Relaxed structures from a DFT study of Cl substituting for Si at the (131) twin boundary in C54 TiSi2

They can include metastable forms and reference structures, such as a clean host or a free molecule. Learned potentials proposed many of the starting structures, and made any amorphous part.

A periodic cell (ClSi95Ti48), relaxed in r2SCAN with the first 24 atoms held:
144
Lattice="6.2638 7.4844 0 -3.5063 7.4844 0 0 0 27.4326" pbc="T T T"
Ti 1.402 2.964 0.413
Si 0.336 5.353 0.404
Si -0.906 8.06 0.448
Si 3.979 8.061 0.448
Ti 2.78 10.448 0.413
Si 1.715 12.837 0.404
Si 0.205 0.773 0.925
Si 1.583 8.257 0.925
Ti -2.142 5.871 0.962
Ti 2.743 5.87 0.962
Si -1.057 3.393 1.124
Si 0.322 10.877 1.124
Si 1.327 4.375 25.55
Ti 0.109 6.912 25.626
Ti 4.994 6.912 25.626
Si 2.706 11.86 25.55
Si -0.995 9.371 25.68
Si 3.89 9.371 25.68
Si -2.344 6.435 25.895
Si 2.541 6.435 25.895
Si 0.037 1.687 26.008
Si 1.417 9.171 26.008
Ti -1.098 4.062 26.09
Ti 0.281 11.545 26.09
Ti 0.252 6.977 2.621
Ti 5.136 6.976 2.619
Si 1.453 4.505 2.731
Si -0.922 9.436 2.662
Si 3.962 9.434 2.661
Si 2.831 11.99 2.727
Ti 0.15 2.38 3.219
Si -0.996 4.836 3.218
Si 3.889 4.838 3.22
Ti 1.529 9.865 3.223
Si -2.196 7.372 3.28
Si 2.69 7.373 3.283
Si 2.807 13.486 4.947
Ti 2.607 3.528 4.976
Si 1.432 6.003 4.952
Si 0.277 8.525 4.988
Si 5.161 8.528 4.993
Ti 3.983 11.009 4.974
Si 0.162 3.914 5.548
Ti -1.014 6.395 5.515
Ti 3.873 6.396 5.524
Si -2.171 8.867 5.48
Si 2.713 8.867 5.489
Si 1.544 11.398 5.549
Si -1.108 2.507 7.192
Ti -3.438 7.52 7.228
Ti 1.451 7.527 7.244
Si 0.279 10.001 7.196
Si -2.269 5.058 7.271
Si 2.611 5.063 7.281
Ti 1.331 2.921 7.789
Si 0.165 5.401 7.767
Si -0.991 7.916 7.803
Si 3.892 7.917 7.843
Ti 2.72 10.401 7.807
Si 1.545 12.886 7.771
Si 0.02 1.568 9.496
Ti -1.09 4.048 9.496
Si 2.614 6.541 9.511
Si -2.25 6.551 9.488
Si 1.453 9.065 9.519
Ti 0.284 11.536 9.509
Si -1.071 9.428 9.905
Si 2.764 11.983 10.017
Si 1.34 4.456 10.087
Si 3.87 9.414 10.065
Ti 0.17 6.941 10.173
Ti 5.057 6.926 10.166
Si 1.499 10.855 11.693
Si 0.08 3.103 11.758
Ti -2.141 8.068 11.784
Ti 2.65 8.075 11.885
Si -1.119 5.577 11.955
Si 3.744 5.656 11.993
Si 1.352 5.769 12.33
Si 5.17 8.536 12.268
Si 2.742 13.312 12.316
Ti 2.512 3.387 12.364
Cl 0.195 8.687 12.386
Ti 3.878 10.901 12.387
Si 0.991 2.012 14.072
Ti -0.034 4.461 14.127
Ti 1.347 11.982 14.122
Si -1.329 6.861 14.224
Si 3.629 6.905 14.179
Si 2.447 9.611 14.201
Si 1.123 6.628 14.723
Si 2.508 14.155 14.729
Ti -0.001 9.038 14.755
Ti 4.875 9.073 14.766
Si 2.426 3.992 14.851
Si 3.804 11.554 14.863
Si -1.219 5.513 16.421
Si 3.665 5.5 16.375
Ti -2.403 7.97 16.401
Ti 2.483 7.971 16.357
Si -0.087 2.958 16.482
Si 1.287 10.453 16.471
Ti 1.219 5.085 16.96
Si -1.152 10.114 16.977
Si 3.734 10.118 16.981
Ti 2.593 12.572 16.986
Si 0.051 7.576 17.054
Si 4.927 7.566 17.053
Si -0.057 1.478 18.707
Ti -1.232 3.95 18.73
Si 2.475 6.433 18.736
Si 1.325 8.966 18.709
Ti 0.147 11.437 18.721
Si -2.408 6.431 18.757
Si 4.924 6.099 19.249
Si 1.211 3.569 19.309
Si 0.043 6.093 19.25
Ti -1.116 8.571 19.279
Ti 3.766 8.571 19.283
Si 2.588 11.055 19.313
Si 2.494 4.979 20.944
Ti 1.318 7.446 20.994
Ti 6.201 7.447 20.998
Si 0.153 9.922 21.027
Si 5.037 9.919 21.031
Si 3.871 12.46 20.95
Si 1.223 2.093 21.532
Si 2.6 9.577 21.534
Ti 0.054 4.578 21.564
Si -1.123 7.057 21.598
Si 3.761 7.055 21.599
Ti 1.432 12.062 21.566
Ti 2.498 3.452 23.252
Si 1.346 5.94 23.285
Si 0.151 8.454 23.258
Si 5.036 8.454 23.258
Ti 3.877 10.935 23.255
Si 2.725 13.423 23.287
Si 0.053 3.067 23.843
Si -1.085 5.582 23.78
Si 3.8 5.582 23.782
Si 1.431 10.55 23.844
Ti -2.285 8.08 23.875
Ti 2.6 8.08 23.875

A periodic cell (ClSi95Ti48), relaxed in r2SCAN with the first 24 atoms held:
144
Lattice="6.2638 7.4844 0 -3.5063 7.4844 0 0 0 27.4326" pbc="T T T"
Ti 1.402 2.964 0.413
Si 0.336 5.353 0.404
Si -0.906 8.06 0.448
Si 3.979 8.061 0.448
Ti 2.78 10.448 0.413
Si 1.715 12.837 0.404
Si 0.205 0.773 0.925
Si 1.583 8.257 0.925
Ti -2.142 5.871 0.962
Ti 2.743 5.87 0.962
Si -1.057 3.393 1.124
Si 0.322 10.877 1.124
Si 1.327 4.375 25.55
Ti 0.109 6.912 25.626
Ti 4.994 6.912 25.626
Si 2.706 11.86 25.55
Si -0.995 9.371 25.68
Si 3.89 9.371 25.68
Si -2.344 6.435 25.895
Si 2.541 6.435 25.895
Si 0.037 1.687 26.008
Si 1.417 9.171 26.008
Ti -1.098 4.062 26.09
Ti 0.281 11.545 26.09
Ti 0.253 6.978 2.621
Ti 5.138 6.977 2.621
Si 1.453 4.506 2.728
Si -0.921 9.435 2.663
Si 3.964 9.435 2.664
Si 2.832 11.991 2.729
Ti 0.153 2.382 3.223
Si -0.994 4.837 3.219
Si 3.891 4.837 3.22
Ti 1.531 9.866 3.224
Si -2.194 7.373 3.282
Si 2.691 7.374 3.284
Ti 2.61 3.526 4.978
Si 1.436 6.003 4.953
Si 0.28 8.529 4.997
Si 5.166 8.533 5
Ti 3.988 11.012 4.978
Si 2.815 13.488 4.954
Si 0.17 3.917 5.549
Ti -1.007 6.396 5.521
Ti 3.878 6.399 5.521
Si -2.164 8.865 5.485
Si 2.718 8.869 5.487
Si 1.548 11.399 5.55
Si -1.097 2.52 7.193
Ti -3.427 7.533 7.241
Ti 1.457 7.529 7.244
Si 0.284 10.004 7.197
Si -2.264 5.059 7.279
Si 2.621 5.06 7.276
Ti 1.345 2.919 7.8
Si 0.173 5.402 7.774
Si -0.987 7.922 7.835
Si 3.902 7.929 7.834
Ti 2.725 10.402 7.81
Si 1.554 12.892 7.773
Si 0.063 1.575 9.518
Ti -1.098 4.055 9.5
Si -2.253 6.534 9.498
Si 2.631 6.544 9.486
Si 1.433 9.051 9.528
Ti 0.284 11.535 9.489
Si -1.002 9.424 10.033
Si 3.865 9.41 10.04
Si 1.357 4.465 10.101
Ti 0.183 6.917 10.143
Ti 5.072 6.931 10.139
Si 2.731 11.93 10.101
Si 3.77 5.483 11.731
Si 0.091 3.171 11.764
Ti -2.162 8.071 11.819
Si 1.462 10.605 11.778
Si -1.116 5.589 11.917
Ti 2.716 8.053 11.897
Si 5.212 8.64 12.142
Si 0.284 8.564 12.203
Si 1.354 5.823 12.32
Si 2.707 13.341 12.306
Ti 2.503 3.433 12.384
Ti 3.877 10.913 12.373
Si 0.983 2.048 14.064
Ti -0.041 4.481 14.105
Si -1.299 6.938 14.065
Si 2.328 9.675 14.073
Ti 1.333 12.039 14.112
Cl 3.57 7.01 14.207
Ti 4.838 9.032 14.72
Ti -0.022 9.068 14.722
Si 2.726 14.063 14.737
Si 0.913 6.662 14.797
Si 2.408 4.023 14.861
Si 3.805 11.536 14.856
Ti 2.488 7.961 16.343
Si -1.216 5.515 16.405
Ti -2.399 7.994 16.387
Si -0.094 2.951 16.455
Si 3.671 5.427 16.548
Si 1.3 10.432 16.478
Ti 1.221 5.098 16.946
Si -1.144 10.131 16.958
Si 3.734 10.105 16.954
Ti 2.602 12.57 16.974
Si 0.045 7.606 17.079
Si 4.941 7.563 17.085
Si -0.063 1.494 18.701
Ti -1.238 3.95 18.709
Si 1.327 8.973 18.719
Ti 0.147 11.424 18.735
Si -2.414 6.433 18.756
Si 2.467 6.433 18.756
Si 0.031 6.094 19.242
Si 1.204 3.578 19.304
Si 4.915 6.096 19.25
Ti -1.122 8.574 19.273
Ti 3.765 8.569 19.28
Si 2.594 11.054 19.308
Si 2.489 4.974 20.946
Si 3.869 12.461 20.943
Ti 1.313 7.442 20.992
Ti 6.198 7.448 20.991
Si 0.15 9.918 21.03
Si 5.033 9.924 21.025
Si 1.218 2.094 21.53
Si 2.599 9.573 21.534
Ti 0.051 4.58 21.56
Si -1.127 7.057 21.599
Si 3.759 7.053 21.602
Ti 1.43 12.059 21.564
Ti 2.496 3.45 23.255
Si 1.343 5.938 23.286
Si 0.151 8.452 23.258
Si 5.036 8.455 23.255
Ti 3.874 10.936 23.252
Si 2.723 13.423 23.284
Si 0.05 3.067 23.843
Si -1.086 5.582 23.78
Si 3.798 5.581 23.78
Si 1.43 10.549 23.844
Ti -2.286 8.081 23.871
Ti 2.6 8.079 23.873

A periodic cell (ClSi95Ti48), relaxed in r2SCAN with the first 24 atoms held:
144
Lattice="6.2638 7.4844 0 -3.5063 7.4844 0 0 0 27.4326" pbc="T T T"
Ti 1.402 2.964 0.413
Si 0.336 5.353 0.404
Si -0.906 8.06 0.448
Si 3.979 8.061 0.448
Ti 2.78 10.448 0.413
Si 1.715 12.837 0.404
Si 0.205 0.773 0.925
Si 1.583 8.257 0.925
Ti -2.142 5.871 0.962
Ti 2.743 5.87 0.962
Si -1.057 3.393 1.124
Si 0.322 10.877 1.124
Si 1.327 4.375 25.55
Ti 0.109 6.912 25.626
Ti 4.994 6.912 25.626
Si 2.706 11.86 25.55
Si -0.995 9.371 25.68
Si 3.89 9.371 25.68
Si -2.344 6.435 25.895
Si 2.541 6.435 25.895
Si 0.037 1.687 26.008
Si 1.417 9.171 26.008
Ti -1.098 4.062 26.09
Ti 0.281 11.545 26.09
Ti 0.259 6.973 2.619
Ti 5.144 6.973 2.618
Si 1.461 4.501 2.727
Si -0.914 9.431 2.663
Si 3.97 9.431 2.662
Si 2.839 11.985 2.727
Ti 0.159 2.377 3.217
Si -0.986 4.834 3.216
Si 3.899 4.834 3.219
Ti 1.538 9.862 3.22
Si -2.188 7.369 3.279
Si 2.698 7.37 3.282
Si 2.823 13.48 4.946
Ti 2.622 3.522 4.977
Si 1.447 5.997 4.951
Si 0.294 8.522 4.995
Si 5.178 8.521 4.991
Ti 4 11.005 4.972
Si 0.179 3.908 5.543
Ti -0.998 6.388 5.509
Ti 3.888 6.39 5.515
Si -2.152 8.86 5.479
Si 2.733 8.862 5.486
Si 1.561 11.392 5.548
Si -1.082 2.505 7.189
Ti -3.414 7.519 7.229
Ti 1.474 7.521 7.237
Si 0.301 9.994 7.196
Si -2.252 5.048 7.265
Si 2.634 5.056 7.278
Ti 1.362 2.911 7.788
Si 0.187 5.398 7.765
Si -0.975 7.905 7.818
Si 3.916 7.911 7.833
Ti 2.742 10.395 7.802
Si 1.57 12.881 7.774
Si 0.091 1.557 9.51
Ti -1.083 4.039 9.482
Si -2.238 6.506 9.466
Si 2.65 6.531 9.493
Si 1.475 9.043 9.526
Ti 0.298 11.532 9.495
Si -0.96 9.406 9.997
Si 3.912 9.409 10.037
Si 1.364 4.434 10.07
Si 2.75 11.917 10.103
Ti 0.199 6.912 10.158
Ti 5.092 6.919 10.175
Si 0.076 3.115 11.72
Ti -2.125 8.022 11.725
Ti 2.746 8.068 11.823
Si 1.452 10.609 11.759
Si -1.1 5.563 11.937
Si 3.775 5.592 11.938
Ti 2.486 3.404 12.311
Si 1.367 5.848 12.283
Si 5.222 8.546 12.292
Si 0.308 8.558 12.265
Si 2.748 13.291 12.323
Ti 3.878 10.886 12.382
Si 0.786 1.677 13.928
Si 2.281 9.524 14.048
Ti 0.002 4.459 14.107
Si -1.332 6.901 14.098
Ti 1.312 11.994 14.127
Si 3.56 6.892 14.153
Cl 2.495 3.881 14.627
Si 1.063 6.714 14.677
Si 2.451 14.161 14.748
Ti -0.125 9.092 14.761
Ti 4.734 9.061 14.778
Si 3.774 11.51 14.848
Si -1.236 5.511 16.361
Ti -2.415 7.972 16.37
Ti 2.451 7.96 16.374
Si -0.109 2.949 16.461
Si 1.28 10.401 16.514
Si 3.698 5.642 16.562
Ti 1.19 5.096 16.987
Si 3.708 10.125 16.964
Ti 2.58 12.575 16.96
Si 0.02 7.552 17.061
Si 4.927 7.644 17.063
Si -1.192 10.035 17.105
Si -0.066 1.508 18.709
Ti -1.246 3.956 18.712
Si -2.433 6.431 18.739
Si 1.3 8.974 18.697
Ti 0.118 11.454 18.696
Si 2.436 6.446 18.779
Si 4.9 6.113 19.248
Si 1.19 3.583 19.335
Si 0.01 6.102 19.254
Ti -1.141 8.559 19.3
Ti 3.749 8.582 19.288
Si 2.568 11.066 19.311
Si 3.86 12.47 20.945
Si 2.484 4.986 20.954
Ti 1.305 7.453 20.997
Ti 6.19 7.454 20.996
Si 0.139 9.931 21.026
Si 5.024 9.927 21.035
Si 1.208 2.101 21.538
Si 2.589 9.588 21.532
Ti 0.043 4.583 21.568
Si -1.137 7.062 21.604
Si 3.752 7.065 21.606
Ti 1.422 12.07 21.565
Ti 2.492 3.457 23.254
Si 1.339 5.941 23.29
Si 0.144 8.458 23.262
Si 5.03 8.46 23.26
Ti 3.87 10.94 23.252
Si 2.719 13.425 23.287
Si 0.047 3.07 23.848
Si -1.092 5.585 23.784
Si 3.795 5.586 23.782
Si 1.426 10.553 23.845
Ti -2.292 8.08 23.878
Ti 2.593 8.082 23.875

A periodic cell (ClSi95Ti48), relaxed in r2SCAN with the first 24 atoms held:
144
Lattice="6.2638 7.4844 0 -3.5063 7.4844 0 0 0 27.4326" pbc="T T T"
Ti 1.402 2.964 0.413
Si 0.336 5.353 0.404
Si -0.906 8.06 0.448
Si 3.979 8.061 0.448
Ti 2.78 10.448 0.413
Si 1.715 12.837 0.404
Si 0.205 0.773 0.925
Si 1.583 8.257 0.925
Ti -2.142 5.871 0.962
Ti 2.743 5.87 0.962
Si -1.057 3.393 1.124
Si 0.322 10.877 1.124
Si 1.327 4.375 25.55
Ti 0.109 6.912 25.626
Ti 4.994 6.912 25.626
Si 2.706 11.86 25.55
Si -0.995 9.371 25.68
Si 3.89 9.371 25.68
Si -2.344 6.435 25.895
Si 2.541 6.435 25.895
Si 0.037 1.687 26.008
Si 1.417 9.171 26.008
Ti -1.098 4.062 26.09
Ti 0.281 11.545 26.09
Ti 0.242 6.969 2.618
Ti 5.127 6.969 2.618
Si 1.443 4.497 2.726
Si -0.932 9.428 2.661
Si 3.953 9.428 2.66
Si 2.821 11.981 2.725
Ti 0.14 2.371 3.226
Si -1.007 4.827 3.224
Si 3.878 4.827 3.227
Ti 1.519 9.855 3.227
Si -2.207 7.363 3.288
Si 2.679 7.362 3.287
Ti 2.586 3.509 4.979
Si 1.41 5.986 4.953
Si 0.256 8.511 4.998
Si 5.141 8.508 4.994
Ti 3.964 10.992 4.975
Si 2.789 13.465 4.951
Ti -1.035 6.376 5.523
Ti 3.851 6.373 5.523
Si -2.191 8.846 5.495
Si 2.694 8.845 5.493
Si 0.143 3.894 5.556
Si 1.523 11.376 5.559
Si -1.135 2.486 7.191
Ti -3.466 7.498 7.246
Ti 1.421 7.503 7.248
Si 0.243 9.972 7.201
Si -2.305 5.029 7.274
Si 2.585 5.031 7.278
Ti 1.305 2.888 7.808
Si 0.136 5.377 7.774
Si -1.026 7.892 7.846
Si 3.862 7.891 7.833
Ti 2.683 10.37 7.81
Si 1.513 12.854 7.784
Si 0.012 1.524 9.528
Ti -1.143 4.011 9.487
Si -2.299 6.486 9.499
Si 2.586 6.517 9.509
Si 1.386 9.025 9.537
Ti 0.237 11.5 9.512
Si 3.821 9.369 10.037
Si 1.311 4.434 10.061
Ti 5.024 6.87 10.134
Si -1.061 9.371 10.056
Si 2.683 11.878 10.111
Ti 0.13 6.89 10.15
Si -0.013 3.129 11.631
Si 1.398 10.567 11.821
Si 3.738 5.58 11.946
Ti -2.284 8.032 11.858
Ti 2.609 8.035 11.855
Si -1.152 5.591 11.954
Si 0.178 8.515 12.224
Si 5.035 8.502 12.173
Si 1.325 5.794 12.261
Si 2.708 13.27 12.283
Ti 2.422 3.41 12.407
Ti 3.84 10.882 12.378
Cl 1.063 2.05 14.008
Ti 0.039 4.47 14.109
Si 3.653 6.936 14.148
Si 2.424 9.557 14.119
Ti 1.391 11.999 14.123
Si -1.184 6.859 14.15
Si 1.205 6.727 14.632
Ti 0.01 9.126 14.746
Ti 4.944 9.118 14.721
Si 2.552 14.166 14.655
Si 2.53 4.292 14.889
Si 3.843 11.544 14.851
Ti -2.358 8.024 16.34
Si -1.171 5.555 16.387
Ti 2.526 8.01 16.369
Si 3.734 5.576 16.467
Si 1.331 10.493 16.466
Si -0.092 3.001 16.572
Ti 1.262 5.131 16.971
Si 0.087 7.614 17.037
Si 4.987 7.632 17.033
Si 3.753 10.149 16.975
Si -1.099 10.167 16.968
Ti 2.658 12.612 16.958
Si -0.015 1.508 18.712
Ti -1.199 3.979 18.72
Si 1.357 8.991 18.703
Ti 0.179 11.465 18.724
Si -2.371 6.459 18.75
Si 2.509 6.462 18.755
Si 0.071 6.128 19.237
Si 4.962 6.125 19.239
Si 1.244 3.595 19.312
Ti -1.082 8.6 19.27
Ti 3.801 8.593 19.274
Si 2.622 11.078 19.307
Si 2.516 4.998 20.948
Si 3.895 12.483 20.945
Ti 1.339 7.467 20.996
Ti 6.223 7.467 20.993
Si 0.175 9.942 21.029
Si 5.059 9.943 21.028
Si 1.243 2.109 21.532
Si 2.621 9.595 21.527
Ti 0.076 4.597 21.561
Si -1.102 7.077 21.591
Si 3.783 7.075 21.594
Ti 1.455 12.081 21.559
Ti 2.509 3.462 23.255
Si 1.358 5.95 23.287
Si 0.163 8.464 23.259
Si 5.048 8.464 23.259
Ti 3.887 10.947 23.253
Si 2.737 13.434 23.286
Si 0.062 3.075 23.84
Si -1.075 5.59 23.777
Si 3.811 5.591 23.777
Si 1.441 10.558 23.84
Ti -2.275 8.087 23.871
Ti 2.611 8.087 23.871

A periodic cell (ClSi95Ti48), relaxed in r2SCAN with the first 24 atoms held:
144
Lattice="6.2638 7.4844 0 -3.5063 7.4844 0 0 0 27.4326" pbc="T T T"
Ti 1.402 2.964 0.413
Si 0.336 5.353 0.404
Si -0.906 8.06 0.448
Si 3.979 8.061 0.448
Ti 2.78 10.448 0.413
Si 1.715 12.837 0.404
Si 0.205 0.773 0.925
Si 1.583 8.257 0.925
Ti -2.142 5.871 0.962
Ti 2.743 5.87 0.962
Si -1.057 3.393 1.124
Si 0.322 10.877 1.124
Si 1.327 4.375 25.55
Ti 0.109 6.912 25.626
Ti 4.994 6.912 25.626
Si 2.706 11.86 25.55
Si -0.995 9.371 25.68
Si 3.89 9.371 25.68
Si -2.344 6.435 25.895
Si 2.541 6.435 25.895
Si 0.037 1.687 26.008
Si 1.417 9.171 26.008
Ti -1.098 4.062 26.09
Ti 0.281 11.545 26.09
Ti 0.26 6.975 2.618
Ti 5.146 6.975 2.618
Si 1.461 4.504 2.727
Si -0.914 9.433 2.664
Si 3.972 9.433 2.663
Si 2.841 11.988 2.727
Ti 0.161 2.381 3.218
Si -0.985 4.837 3.217
Si 3.9 4.837 3.214
Ti 1.539 9.865 3.217
Si -2.186 7.374 3.28
Si 2.699 7.371 3.278
Ti 2.624 3.527 4.972
Si 1.448 6.002 4.95
Si 0.295 8.53 4.994
Si 5.183 8.527 4.994
Ti 4.005 11.009 4.973
Si 2.828 13.486 4.95
Si 0.184 3.915 5.547
Ti -0.993 6.398 5.515
Ti 3.891 6.395 5.508
Si -2.148 8.869 5.487
Si 2.737 8.864 5.475
Si 1.563 11.396 5.538
Si -1.072 2.511 7.189
Ti -3.405 7.525 7.237
Ti 1.477 7.531 7.233
Si 0.302 10.002 7.191
Si -2.244 5.052 7.264
Si 2.64 5.06 7.268
Ti 1.368 2.924 7.804
Si 0.198 5.412 7.773
Si -0.963 7.926 7.834
Si 3.917 7.915 7.822
Ti 2.747 10.397 7.784
Si 1.574 12.884 7.759
Si 0.1 1.567 9.519
Ti -1.062 4.052 9.479
Si -2.218 6.534 9.493
Si 2.652 6.527 9.49
Si 1.475 9.056 9.514
Ti 0.302 11.538 9.487
Si -0.966 9.42 10.045
Si 3.923 9.425 10.008
Si 1.379 4.447 10.104
Ti 5.09 6.918 10.112
Si 2.755 11.915 10.059
Ti 0.218 6.928 10.171
Si 0.092 3.13 11.749
Si 1.463 10.622 11.745
Ti -2.123 8.063 11.82
Ti 2.761 8.08 11.781
Si -1.083 5.584 11.94
Si 3.821 5.616 11.957
Si 2.766 13.269 12.118
Si 5.216 8.566 12.206
Si 1.407 5.84 12.329
Si 0.333 8.572 12.283
Ti 2.516 3.432 12.38
Ti 3.88 10.909 12.377
Si 0.954 2.089 14.02
Si -1.107 6.89 14.038
Si 2.311 9.477 14.007
Ti -0.061 4.479 14.105
Si 3.311 6.905 14.087
Ti 1.339 12.013 14.132
Ti 4.821 8.964 14.74
Si 1.082 6.608 14.849
Ti -0.089 9.061 14.779
Cl 2.487 14.156 14.8
Si 2.391 4.032 14.868
Si 3.794 11.416 14.855
Si -0.13 2.936 16.447
Si -1.23 5.494 16.357
Si 3.591 5.524 16.419
Ti -2.439 7.948 16.372
Ti 2.451 7.984 16.392
Si 1.257 10.45 16.463
Ti 2.554 12.603 16.922
Ti 1.176 5.067 16.995
Si -1.191 10.107 16.975
Si 3.693 10.121 16.989
Si 0.011 7.57 17.072
Si 4.852 7.619 17.179
Si -0.079 1.503 18.741
Ti -1.257 3.95 18.716
Si -2.441 6.424 18.73
Si 1.291 8.973 18.706
Ti 0.118 11.432 18.725
Si 2.447 6.429 18.761
Si 1.186 3.578 19.318
Si 0.007 6.099 19.255
Si 4.895 6.082 19.269
Ti -1.149 8.565 19.282
Ti 3.735 8.578 19.3
Si 2.563 11.058 19.319
Si 3.854 12.463 20.946
Si 2.474 4.976 20.956
Ti 1.296 7.446 20.998
Ti 6.185 7.444 20.995
Si 0.13 9.918 21.028
Si 5.022 9.924 21.037
Si 1.205 2.092 21.542
Si 2.582 9.58 21.535
Ti 0.036 4.578 21.567
Si -1.142 7.055 21.602
Si 3.744 7.056 21.606
Ti 1.413 12.061 21.567
Ti 2.489 3.45 23.256
Si 1.336 5.938 23.288
Si 0.142 8.454 23.257
Si 5.026 8.454 23.26
Ti 3.866 10.937 23.254
Si 2.714 13.422 23.285
Si 0.043 3.067 23.846
Si -1.094 5.583 23.783
Si 3.791 5.581 23.784
Si 1.422 10.55 23.845
Ti -2.294 8.079 23.875
Ti 2.591 8.08 23.876

A periodic cell (ClSi95Ti48), relaxed in r2SCAN with the first 24 atoms held:
144
Lattice="6.2638 7.4844 0 -3.5063 7.4844 0 0 0 27.4326" pbc="T T T"
Ti 1.402 2.964 0.413
Si 0.336 5.353 0.404
Si -0.906 8.06 0.448
Si 3.979 8.061 0.448
Ti 2.78 10.448 0.413
Si 1.715 12.837 0.404
Si 0.205 0.773 0.925
Si 1.583 8.257 0.925
Ti -2.142 5.871 0.962
Ti 2.743 5.87 0.962
Si -1.057 3.393 1.124
Si 0.322 10.877 1.124
Si 1.327 4.375 25.55
Ti 0.109 6.912 25.626
Ti 4.994 6.912 25.626
Si 2.706 11.86 25.55
Si -0.995 9.371 25.68
Si 3.89 9.371 25.68
Si -2.344 6.435 25.895
Si 2.541 6.435 25.895
Si 0.037 1.687 26.008
Si 1.417 9.171 26.008
Ti -1.098 4.062 26.09
Ti 0.281 11.545 26.09
Ti 0.253 6.974 2.622
Ti 5.139 6.974 2.622
Si 1.454 4.502 2.729
Si -0.921 9.432 2.665
Si 3.965 9.432 2.664
Si 2.834 11.986 2.729
Ti 0.153 2.377 3.226
Si -0.993 4.834 3.225
Si 3.892 4.834 3.221
Ti 1.531 9.862 3.225
Si -2.193 7.37 3.288
Si 2.691 7.369 3.286
Ti 2.61 3.521 4.98
Si 1.433 5.996 4.956
Si 0.28 8.523 5.001
Si 5.166 8.522 5.003
Ti 3.99 11.006 4.984
Si 2.814 13.482 4.959
Ti -1.009 6.39 5.528
Ti 3.875 6.387 5.52
Si -2.165 8.862 5.497
Si 2.72 8.859 5.49
Si 0.17 3.908 5.56
Si 1.547 11.391 5.554
Si -1.096 2.507 7.203
Ti 1.454 7.52 7.246
Si 0.278 9.989 7.202
Si 2.617 5.047 7.277
Si -2.266 5.052 7.29
Ti -3.427 7.519 7.251
Ti 1.343 2.909 7.82
Si 0.175 5.395 7.79
Si 3.895 7.906 7.835
Ti 2.721 10.392 7.804
Si 1.549 12.877 7.777
Si -0.986 7.913 7.853
Si 0.067 1.551 9.538
Ti -1.096 4.043 9.508
Si -2.25 6.527 9.516
Si 2.623 6.513 9.494
Si 1.441 9.047 9.536
Ti 0.277 11.526 9.503
Si 3.885 9.407 10.014
Si 1.349 4.43 10.114
Ti 5.061 6.9 10.144
Si -1.001 9.402 10.062
Si 2.731 11.921 10.091
Ti 0.186 6.918 10.178
Si 1.444 10.601 11.741
Si 0.076 3.13 11.803
Ti 2.71 8.037 11.782
Si 3.771 5.581 11.943
Ti -2.193 8.062 11.87
Si -1.116 5.602 11.957
Si 5.147 8.563 12.171
Si 1.364 5.814 12.313
Si 0.292 8.55 12.314
Ti 3.87 10.913 12.346
Si 2.735 13.292 12.295
Ti 2.499 3.414 12.387
Si 2.341 9.489 13.917
Si 0.994 2.09 14.087
Ti -0.036 4.525 14.121
Si 3.583 6.946 14.103
Ti 1.337 11.98 14.132
Si -1.253 6.945 14.158
Si 2.496 14.195 14.637
Si 1.128 6.719 14.71
Ti 4.844 9.088 14.684
Ti -0.027 9.15 14.823
Si 3.79 11.503 14.83
Si 2.372 4.059 14.875
Si -1.231 5.527 16.345
Si 3.61 5.667 16.31
Ti -2.417 7.965 16.336
Si -0.087 3.031 16.353
Ti 2.466 8.047 16.369
Cl 1.29 10.457 16.532
Ti 2.562 12.559 16.933
Si 2.128 2.646 17.015
Ti 1.212 5.12 16.974
Si 4.934 7.587 17.033
Si 3.958 10.082 16.965
Si 0.025 7.549 17.074
Si -0.058 1.498 18.702
Ti -1.224 3.982 18.718
Si -2.421 6.433 18.727
Ti 0.161 11.428 18.657
Si 2.481 6.429 18.757
Si 1.317 8.914 18.801
Si 0.036 6.125 19.243
Si 4.919 6.099 19.226
Si 1.214 3.598 19.335
Ti -1.126 8.588 19.258
Ti 3.763 8.587 19.251
Si 2.598 11.052 19.356
Si 3.868 12.486 20.937
Si 2.495 4.994 20.953
Ti 1.316 7.441 21.009
Ti 6.197 7.454 20.975
Si 0.14 9.927 21.03
Si 5.031 9.926 21.026
Si 1.212 2.097 21.525
Si 2.59 9.583 21.525
Ti 0.052 4.585 21.556
Si -1.13 7.072 21.598
Si 3.766 7.067 21.59
Ti 1.43 12.066 21.558
Ti 2.496 3.453 23.246
Ti 3.873 10.94 23.243
Si 1.344 5.936 23.289
Si 0.148 8.458 23.259
Si 5.035 8.459 23.253
Si 2.721 13.429 23.278
Si 0.05 3.07 23.843
Si -1.089 5.586 23.778
Si 3.799 5.583 23.78
Si 1.431 10.554 23.845
Ti -2.288 8.082 23.872
Ti 2.599 8.08 23.871
